Relaxed structures: Pnma GdAlO3(100) on P3221 SiO2(10-10)

2 cells of GdAlO3(100) on 3 of SiO2(10-10), with [001] along [0001]; the film is strained by +3.2% and −1.2% in the plane and −0.1% along its normal. The learned potential PET-MAD placed the film on the substrate, for up to three pairs of terminations. DFT then relaxed up to 6 Å on each side of the interface, with the rest of the substrate held and the rest of the film rigid, and the same atoms of each slab alone.

The interface (28 Al, 28 Gd, 174 O and 45 Si atoms), relaxed in r2SCAN+rVV10:
275
Lattice="0 5.3827 0 -14.622 0 0 0 0 53.76" pbc="T T F"
O -10.149 4.505 7.069
O -5.275 4.505 7.069
O -0.401 4.505 7.069
Si -9.779 3.753 8.321
Si -4.905 3.753 8.321
Si -0.031 3.753 8.321
O -10.487 2.419 8.863
O -5.613 2.419 8.863
O -0.739 2.419 8.863
O -13.547 4.196 9.416
O -8.673 4.196 9.416
O -3.799 4.196 9.416
O -12.494 1.178 10.007
O -7.62 1.178 10.007
O -2.746 1.178 10.007
Si -11.027 1.794 10.252
Si -6.153 1.794 10.252
Si -1.279 1.794 10.252
Si -13.462 5.38 10.528
Si -8.588 5.38 10.528
Si -3.714 5.38 10.528
O -10.067 0.599 10.759
O -5.193 0.599 10.759
O -0.319 0.599 10.759
O -11.06 2.972 11.355
O -6.186 2.972 11.355
O -1.312 2.972 11.355
O -12.926 4.76 11.912
O -8.052 4.76 11.912
O -3.178 4.76 11.912
Si -12.003 3.579 12.515
Si -7.129 3.579 12.515
Si -2.255 3.579 12.515
O -12.946 2.396 13.079
O -8.072 2.396 13.079
O -3.198 2.396 13.079
O -11.078 4.193 13.68
O -6.204 4.193 13.68
O -1.33 4.193 13.68
O -10.093 1.19 14.248
O -5.219 1.19 14.248
O -0.345 1.19 14.248
Si -13.49 1.794 14.474
Si -8.616 1.794 14.474
Si -3.742 1.794 14.474
Si -11.053 0 14.774
Si -6.179 0 14.774
Si -1.305 0 14.774
O -12.53 0.604 15
O -7.656 0.604 15
O -2.782 0.604 15
O -13.515 2.984 15.568
O -8.641 2.984 15.568
O -3.767 2.984 15.568
O -10.51 4.779 16.166
O -5.636 4.779 16.166
O -0.762 4.779 16.166
Si -14.449 3.588 16.734
Si -9.575 3.588 16.734
Si -4.701 3.588 16.734
O -10.51 2.398 17.303
O -5.636 2.398 17.303
O -0.762 2.398 17.303
O -13.515 4.193 17.901
O -8.641 4.193 17.901
O -3.767 4.193 17.901
O -12.53 1.19 18.469
O -7.656 1.19 18.469
O -2.782 1.19 18.469
Si -11.053 1.794 18.695
Si -6.179 1.794 18.695
Si -1.305 1.794 18.695
Si -13.49 0 18.995
Si -8.616 0 18.995
Si -3.742 0 18.995
O -10.093 0.604 19.221
O -5.219 0.604 19.221
O -0.345 0.604 19.221
O -11.078 2.984 19.789
O -6.204 2.984 19.789
O -1.33 2.984 19.789
O -12.947 4.779 20.387
O -8.073 4.779 20.387
O -3.199 4.779 20.387
Si -12.012 3.588 20.955
Si -7.138 3.588 20.955
Si -2.264 3.588 20.955
O -12.947 2.398 21.524
O -8.073 2.398 21.524
O -3.199 2.398 21.524
O -11.078 4.193 22.122
O -6.204 4.193 22.122
O -1.33 4.193 22.122
O -10.093 1.19 22.69
O -5.219 1.19 22.69
O -0.345 1.19 22.69
Si -13.49 1.794 22.916
Si -8.616 1.794 22.916
Si -3.742 1.794 22.916
Si -11.059 0.013 23.183
Si -6.165 0.006 23.2
Si -1.272 5.366 23.249
O -12.54 0.585 23.419
O -7.651 0.596 23.416
O -2.751 0.614 23.452
O -13.507 2.957 24.009
O -3.906 2.899 24.066
O -8.665 2.888 24.152
O -10.398 4.843 24.512
O -5.563 4.832 24.567
O -0.656 4.758 24.63
Si -14.357 3.555 25.242
Si -4.733 3.632 25.236
Si -9.414 3.835 25.241
O -0.666 2.442 25.939
O -5.931 2.895 26.081
O -8.384 4.722 26.153
O -10.392 3.085 26.277
O -3.578 3.928 26.337
O -13.201 3.981 26.299
O -11.71 0.815 26.361
O -4.582 0.843 26.55
O -2.125 0.624 27.034
Si -10.931 1.929 27.236
Si -12.689 5.211 27.197
Si -0.819 1.531 27.286
Si -5.599 1.842 27.254
Si -3.517 5.244 27.272
Si -8.341 0.163 27.531
O -14.042 0.686 27.472
O -6.962 1.027 27.698
O -9.535 1.244 27.787
O -11.809 2.245 28.538
O -11.979 4.91 28.641
O -5.023 2.296 28.679
O -0.86 2.335 28.653
O -4.086 4.984 28.786
O -8.453 4.721 28.884
O -1.142 5.112 29.243
Gd -13.877 0.728 29.899
Al -11.914 3.464 29.957
Al -4.532 3.499 30.017
Al -1.003 3.526 30.027
Gd -6.236 0.726 30.134
Gd -10.205 0.858 30.213
O -10.068 3.125 30.19
Al -8.302 3.544 30.222
O -13.738 3.785 30.187
O -6.427 3.875 30.224
Gd -2.641 0.825 30.317
O -2.792 3.087 30.287
O -7.997 1.858 30.934
O -12.187 1.948 31.145
O -0.664 1.921 31.243
O -4.896 2.091 31.307
O -11.636 4.742 31.423
O -4.368 4.842 31.42
O -8.53 4.67 31.603
O -1.182 4.617 31.705
Gd -13.768 3.449 32.452
O -10.079 1.232 32.554
Gd -6.364 3.523 32.563
O -6.445 0.443 32.684
Al -11.927 0.812 32.654
Al -8.29 0.801 32.677
Al -4.573 0.843 32.711
Al -0.936 0.784 32.748
O -2.77 1.202 32.688
O -13.725 0.379 32.778
Gd -10.157 3.532 32.823
Gd -2.77 3.503 32.795
O -7.965 2.359 33.741
O -12.209 2.325 33.798
O -0.639 2.335 33.831
O -4.942 2.284 33.873
O -11.583 4.999 34.129
O -4.354 4.96 34.11
O -8.545 5.042 34.186
O -1.243 5.039 34.241
Gd -13.745 0.841 35.094
Gd -6.434 0.841 35.094
O -10.11 3.031 35.213
O -2.799 3.031 35.213
Al -11.921 3.492 35.305
Al -8.265 3.491 35.304
Al -4.61 3.492 35.305
Al -0.954 3.491 35.304
O -13.732 3.952 35.394
O -6.421 3.952 35.394
Gd -10.097 0.76 35.511
Gd -2.786 0.76 35.511
O -12.263 1.936 36.44
O -4.952 1.936 36.44
O -7.948 1.964 36.434
O -0.637 1.964 36.434
O -8.607 4.628 36.803
O -1.296 4.628 36.803
O -11.603 4.656 36.806
O -4.292 4.656 36.806
Gd -13.752 3.449 37.732
Gd -6.441 3.449 37.732
O -10.076 1.26 37.848
O -2.765 1.26 37.848
Al -11.921 0.8 37.938
Al -8.266 0.799 37.938
Al -4.61 0.8 37.938
Al -0.955 0.799 37.938
O -13.766 0.339 38.028
O -6.455 0.339 38.028
Gd -10.09 3.534 38.148
Gd -2.779 3.534 38.148
O -12.24 2.325 39.073
O -4.929 2.325 39.073
O -7.924 2.355 39.074
O -0.613 2.355 39.074
O -11.579 5.047 39.438
O -8.583 5.019 39.443
O -4.268 5.047 39.438
O -1.272 5.019 39.443
Gd -13.745 0.841 40.365
Gd -6.434 0.841 40.365
O -10.11 3.031 40.484
O -2.799 3.031 40.484
Al -11.921 3.492 40.576
Al -8.265 3.491 40.575
Al -4.61 3.492 40.576
Al -0.954 3.491 40.575
O -13.732 3.952 40.665
O -6.421 3.952 40.665
Gd -10.097 0.76 40.782
Gd -2.786 0.76 40.782
O -12.239 1.916 41.657
O -7.949 1.918 41.651
O -4.928 1.916 41.657
O -0.638 1.918 41.651
O -11.596 4.641 42.092
O -8.581 4.636 42.089
O -4.285 4.641 42.092
O -1.27 4.636 42.089
Gd -13.745 3.478 42.932
Gd -6.434 3.478 42.932
Al -11.938 0.801 43.212
Al -8.245 0.8 43.211
Al -4.627 0.801 43.212
Al -0.934 0.8 43.211
O -10.091 1.234 43.164
O -2.78 1.234 43.164
O -13.747 0.342 43.307
O -6.436 0.342 43.307
Gd -10.091 3.597 43.461
Gd -2.78 3.597 43.461
O -12.232 2.392 44.203
O -7.95 2.392 44.201
O -4.921 2.392 44.203
O -0.639 2.392 44.201
O -11.637 5.019 44.796
O -8.546 5.018 44.795
O -4.326 5.019 44.796
O -1.235 5.018 44.795
Gd -13.747 0.77 45.699
Gd -6.436 0.77 45.699
O -10.091 3.221 45.767
O -2.78 3.221 45.767
Al -12.018 3.319 45.757
Al -8.165 3.319 45.756
Al -4.707 3.319 45.757
Al -0.854 3.319 45.756
Gd -10.091 0.986 45.967
Gd -2.78 0.986 45.967
O -13.747 3.931 46.038
O -6.436 3.931 46.038
O -12.042 1.76 46.721
O -8.141 1.76 46.722
O -4.731 1.76 46.721
O -0.83 1.76 46.722

The strained slab of Pnma GdAlO3(100) alone (28 Al, 28 Gd and 84 O atoms), relaxed in r2SCAN+rVV10:
140
Lattice="0 5.3827 0 -14.622 0 0 0 0 30.72" pbc="T T F"
O -11.816 5.208 6.537
O -8.39 5.208 6.538
O -4.505 5.208 6.537
O -1.078 5.208 6.538
O -10.103 3.077 7.249
O -2.792 3.077 7.249
Gd -13.758 0.625 7.331
Gd -6.447 0.625 7.331
O -13.758 3.726 7.49
Al -11.835 3.669 7.513
Al -8.37 3.669 7.515
O -6.447 3.726 7.49
Al -4.524 3.669 7.513
Al -1.059 3.669 7.515
Gd -10.103 0.82 7.574
Gd -2.791 0.82 7.574
O -12.181 2 8.51
O -8.023 2 8.511
O -4.87 2 8.51
O -0.712 2 8.511
O -11.636 4.626 9.051
O -8.57 4.626 9.053
O -4.325 4.627 9.051
O -1.259 4.626 9.053
Gd -13.758 3.4 9.839
Gd -6.447 3.4 9.838
O -10.102 1.223 10.013
O -2.791 1.223 10.013
O -13.759 0.397 10.074
O -6.448 0.397 10.074
Al -11.909 0.801 10.08
Al -8.296 0.801 10.081
Al -4.598 0.801 10.08
Al -0.985 0.801 10.081
Gd -10.104 3.497 10.331
Gd -2.793 3.497 10.331
O -12.243 2.316 11.213
O -7.967 2.321 11.215
O -4.932 2.316 11.213
O -0.656 2.321 11.215
O -11.633 5.028 11.61
O -8.567 5.026 11.616
O -4.322 5.028 11.61
O -1.256 5.026 11.616
Gd -13.753 0.839 12.514
Gd -6.442 0.839 12.514
O -10.118 3.029 12.633
O -2.807 3.029 12.633
Al -11.928 3.489 12.725
Al -8.273 3.489 12.724
Al -4.617 3.489 12.725
Al -0.962 3.489 12.724
O -13.739 3.95 12.814
O -6.428 3.95 12.814
Gd -10.104 0.758 12.932
Gd -2.793 0.758 12.932
O -12.27 1.934 13.86
O -4.959 1.934 13.86
O -7.956 1.961 13.855
O -0.645 1.961 13.855
O -8.615 4.625 14.223
O -1.304 4.625 14.223
O -11.61 4.654 14.226
O -4.299 4.654 14.226
Gd -13.759 3.447 15.152
Gd -6.448 3.447 15.152
O -10.084 1.258 15.269
O -2.773 1.258 15.269
O -13.774 0.337 15.449
O -6.463 0.337 15.449
Al -11.929 0.797 15.359
Al -8.273 0.796 15.359
Al -4.617 0.797 15.359
Al -0.962 0.796 15.359
Gd -10.097 3.532 15.568
Gd -2.786 3.532 15.568
O -12.247 2.323 16.493
O -4.936 2.323 16.493
O -7.931 2.353 16.494
O -0.62 2.353 16.494
O -11.586 5.044 16.858
O -8.591 5.017 16.863
O -4.275 5.044 16.858
O -1.28 5.017 16.863
Gd -13.753 0.839 17.785
Gd -6.442 0.839 17.785
O -10.118 3.029 17.905
O -2.807 3.029 17.905
Al -11.928 3.489 17.996
Al -8.273 3.489 17.995
Al -4.617 3.489 17.996
Al -0.962 3.489 17.995
O -13.739 3.95 18.085
O -6.428 3.95 18.085
Gd -10.104 0.758 18.203
Gd -2.793 0.758 18.203
O -12.247 1.913 19.078
O -7.957 1.916 19.071
O -4.936 1.913 19.078
O -0.646 1.916 19.071
O -11.603 4.639 19.512
O -8.589 4.633 19.509
O -4.292 4.639 19.512
O -1.278 4.633 19.509
Gd -13.753 3.476 20.353
Gd -6.442 3.476 20.353
Al -11.946 0.799 20.633
Al -8.253 0.798 20.631
Al -4.635 0.799 20.633
Al -0.942 0.798 20.631
O -10.098 1.231 20.584
O -2.787 1.231 20.584
O -13.755 0.339 20.728
O -6.444 0.339 20.728
Gd -10.099 3.595 20.881
Gd -2.787 3.595 20.881
O -12.239 2.39 21.623
O -7.958 2.389 21.622
O -4.928 2.39 21.623
O -0.646 2.389 21.622
O -11.644 5.017 22.216
O -8.553 5.016 22.215
O -4.333 5.017 22.216
O -1.243 5.016 22.215
Gd -13.754 0.767 23.119
Gd -6.443 0.767 23.119
O -10.098 3.218 23.187
O -2.787 3.218 23.187
Al -12.025 3.317 23.177
Al -8.173 3.317 23.176
Al -4.714 3.317 23.177
Al -0.862 3.317 23.176
Gd -10.099 0.984 23.388
Gd -2.788 0.984 23.388
O -13.755 3.929 23.459
O -6.444 3.929 23.459
O -12.049 1.757 24.141
O -8.149 1.757 24.142
O -4.738 1.757 24.141
O -0.838 1.757 24.142

The interface (28 Al, 28 Gd, 174 O and 45 Si atoms), relaxed in r2SCAN+rVV10:
275
Lattice="0 5.3827 0 -14.622 0 0 0 0 53.76" pbc="T T F"
O -13.638 3.945 7.352
O -8.764 3.945 7.352
O -3.89 3.945 7.352
O -11.87 0.761 7.59
O -6.996 0.761 7.59
O -2.122 0.761 7.59
Si -13.154 5.165 8.141
Si -8.28 5.165 8.141
Si -3.406 5.165 8.141
O -14.216 1.032 8.447
O -9.342 1.032 8.447
O -4.468 1.032 8.447
Si -10.784 1.584 8.359
Si -5.91 1.584 8.359
Si -1.036 1.584 8.359
O -11.064 2.802 9.303
O -6.19 2.802 9.303
O -1.316 2.802 9.303
O -12.652 4.863 9.705
O -7.778 4.863 9.705
O -2.904 4.863 9.705
Si -11.986 3.586 10.4
Si -7.112 3.586 10.4
Si -2.238 3.586 10.4
O -12.996 2.469 10.975
O -8.122 2.469 10.975
O -3.248 2.469 10.975
O -11.05 4.16 11.587
O -6.176 4.16 11.587
O -1.302 4.16 11.587
O -10.09 1.18 12.11
O -5.216 1.18 12.11
O -0.342 1.18 12.11
Si -13.493 1.802 12.355
Si -8.619 1.802 12.355
Si -3.745 1.802 12.355
Si -11.053 0 12.656
Si -6.179 0 12.656
Si -1.305 0 12.656
O -12.53 0.604 12.882
O -7.656 0.604 12.882
O -2.782 0.604 12.882
O -13.515 2.984 13.45
O -8.641 2.984 13.45
O -3.767 2.984 13.45
O -10.51 4.779 14.048
O -5.636 4.779 14.048
O -0.762 4.779 14.048
Si -14.449 3.588 14.616
Si -9.575 3.588 14.616
Si -4.701 3.588 14.616
O -10.51 2.398 15.184
O -5.636 2.398 15.184
O -0.762 2.398 15.184
O -13.515 4.193 15.782
O -8.641 4.193 15.782
O -3.767 4.193 15.782
O -12.53 1.19 16.351
O -7.656 1.19 16.351
O -2.782 1.19 16.351
Si -11.053 1.794 16.577
Si -6.179 1.794 16.577
Si -1.305 1.794 16.577
Si -13.49 0 16.877
Si -8.616 0 16.877
Si -3.742 0 16.877
O -10.093 0.604 17.103
O -5.219 0.604 17.103
O -0.345 0.604 17.103
O -11.078 2.984 17.671
O -6.204 2.984 17.671
O -1.33 2.984 17.671
O -12.947 4.779 18.269
O -8.073 4.779 18.269
O -3.199 4.779 18.269
Si -12.012 3.588 18.837
Si -7.138 3.588 18.837
Si -2.264 3.588 18.837
O -12.947 2.398 19.405
O -8.073 2.398 19.405
O -3.199 2.398 19.405
O -11.078 4.193 20.003
O -6.204 4.193 20.003
O -1.33 4.193 20.003
O -10.093 1.19 20.572
O -5.219 1.19 20.572
O -0.345 1.19 20.572
Si -13.49 1.794 20.798
Si -8.616 1.794 20.798
Si -3.742 1.794 20.798
Si -11.053 0 21.098
Si -6.179 0 21.098
Si -1.305 0 21.098
O -12.53 0.604 21.324
O -7.656 0.604 21.324
O -2.782 0.604 21.324
O -13.515 2.984 21.892
O -8.641 2.984 21.892
O -3.767 2.984 21.892
O -10.673 4.664 22.472
O -5.596 4.754 22.491
O -0.806 4.766 22.495
Si -14.395 3.652 23.034
Si -9.54 3.669 23.03
Si -4.57 3.674 23.157
O -0.579 2.371 23.609
O -10.219 2.412 23.8
O -8.608 4.684 23.844
O -13.381 4.4 24.03
O -5.382 2.608 24.099
O -3.553 4.416 24.202
O -12.125 1.08 25.142
O -7.215 1.064 25.137
O -2.444 1.262 25.073
Si -0.965 1.883 25.088
Si -10.727 1.891 25.239
Si -13.262 5.318 25.345
Si -8.399 5.373 25.273
Si -3.378 0.009 25.49
Si -5.842 1.843 25.468
O -14.62 0.736 25.667
O -4.775 0.703 25.906
O -9.685 0.809 25.864
O -0.826 3.254 25.933
O -10.796 3.257 26.119
O -8.174 4.096 26.195
O -13.056 4.287 26.567
O -6.077 2.815 26.764
O -2.761 4.641 26.821
Si -11.821 3.586 27.345
Si -1.496 3.682 27.336
Si -7.479 3.377 27.448
O -8.264 2.142 28.176
O -11.747 2.19 28.191
O -1.685 2.295 28.168
O -0.75 4.597 28.487
O -7.688 4.522 28.631
O -11.693 4.658 28.594
O -4.701 4.844 28.886
Gd -9.936 0.823 29.16
Gd -2.762 0.469 29.324
O -13.696 2.726 29.786
Al -0.885 3.125 29.83
Gd -13.63 0.447 29.934
O -6.26 2.712 29.859
Al -11.835 3.114 29.867
Al -8.093 3.132 29.899
O -9.942 3.362 29.933
Al -4.562 3.376 29.947
Gd -6.296 0.471 30
O -2.714 3.662 30.035
O -11.527 1.456 30.749
O -8.453 1.474 30.811
O -1.162 1.521 30.772
O -4.154 1.622 30.789
O -12.113 4.249 31.278
O -7.869 4.248 31.341
O -0.534 4.311 31.25
O -4.827 4.318 31.451
O -13.639 0.861 32.23
Gd -9.977 3.143 32.223
Al -0.864 0.445 32.35
O -6.334 0.881 32.341
Gd -2.682 3.154 32.252
Al -11.8 0.421 32.362
Al -8.175 0.423 32.386
Al -4.497 0.467 32.425
O -9.994 0.015 32.541
O -2.676 0.054 32.533
Gd -13.66 3.161 32.606
Gd -6.339 3.155 32.655
O -11.529 1.973 33.489
O -8.47 1.973 33.52
O -4.204 1.992 33.523
O -1.124 1.983 33.501
O -12.144 4.658 33.891
O -7.86 4.655 33.921
O -0.542 4.655 33.889
O -4.798 4.69 33.959
Gd -9.996 0.483 34.828
Gd -2.685 0.483 34.828
O -13.631 2.673 34.947
O -6.32 2.673 34.947
Al -11.82 3.134 35.039
Al -8.165 3.133 35.038
Al -4.509 3.134 35.039
Al -0.854 3.133 35.038
O -10.009 3.594 35.128
O -2.698 3.594 35.128
Gd -13.644 0.402 35.246
Gd -6.333 0.402 35.246
O -11.478 1.578 36.174
O -8.482 1.606 36.169
O -4.167 1.578 36.174
O -1.171 1.606 36.169
O -12.138 4.298 36.54
O -7.823 4.27 36.537
O -4.827 4.298 36.54
O -0.512 4.27 36.537
Gd -9.989 3.091 37.466
Gd -2.678 3.091 37.466
O -13.665 0.902 37.583
O -6.354 0.902 37.583
Al -11.82 0.442 37.673
Al -8.164 0.441 37.672
Al -4.509 0.442 37.673
Al -0.853 0.441 37.672
O -9.975 5.364 37.762
O -2.664 5.364 37.762
Gd -13.651 3.176 37.882
Gd -6.34 3.176 37.882
O -11.501 1.967 38.807
O -8.506 1.997 38.808
O -4.19 1.967 38.807
O -1.195 1.997 38.808
O -12.162 4.689 39.172
O -7.847 4.661 39.177
O -4.851 4.689 39.172
O -0.536 4.661 39.177
Gd -9.996 0.483 40.099
Gd -2.685 0.483 40.099
O -13.631 2.673 40.218
O -6.32 2.673 40.218
Al -11.82 3.134 40.31
Al -8.165 3.133 40.309
Al -4.509 3.134 40.31
Al -0.854 3.133 40.309
O -10.009 3.594 40.399
O -2.698 3.594 40.399
Gd -13.644 0.402 40.517
Gd -6.333 0.402 40.517
O -11.502 1.558 41.391
O -8.48 1.56 41.385
O -4.191 1.558 41.391
O -1.169 1.56 41.385
O -12.145 4.283 41.826
O -7.849 4.278 41.824
O -4.834 4.283 41.826
O -0.538 4.278 41.824
Gd -9.996 3.12 42.666
Gd -2.685 3.12 42.666
Al -11.803 0.443 42.947
Al -8.185 0.442 42.945
Al -4.492 0.443 42.947
Al -0.874 0.442 42.945
O -13.65 0.875 42.898
O -6.339 0.875 42.898
O -9.994 5.366 43.042
O -2.683 5.366 43.042
Gd -13.65 3.239 43.195
Gd -6.339 3.239 43.195
O -11.509 2.034 43.937
O -8.48 2.034 43.935
O -4.198 2.034 43.937
O -1.169 2.034 43.935
O -12.104 4.661 44.53
O -7.884 4.66 44.529
O -4.793 4.661 44.53
O -0.573 4.66 44.529
Gd -9.994 0.411 45.433
Gd -2.683 0.411 45.433
O -13.65 2.863 45.501
O -6.339 2.863 45.501
Al -11.723 2.961 45.491
Al -8.265 2.961 45.49
Al -4.412 2.961 45.491
Al -0.954 2.961 45.49
Gd -13.65 0.628 45.702
Gd -6.339 0.628 45.702
O -9.994 3.573 45.773
O -2.683 3.573 45.773
O -11.699 1.402 46.455
O -8.289 1.401 46.456
O -4.388 1.402 46.455
O -0.978 1.401 46.456
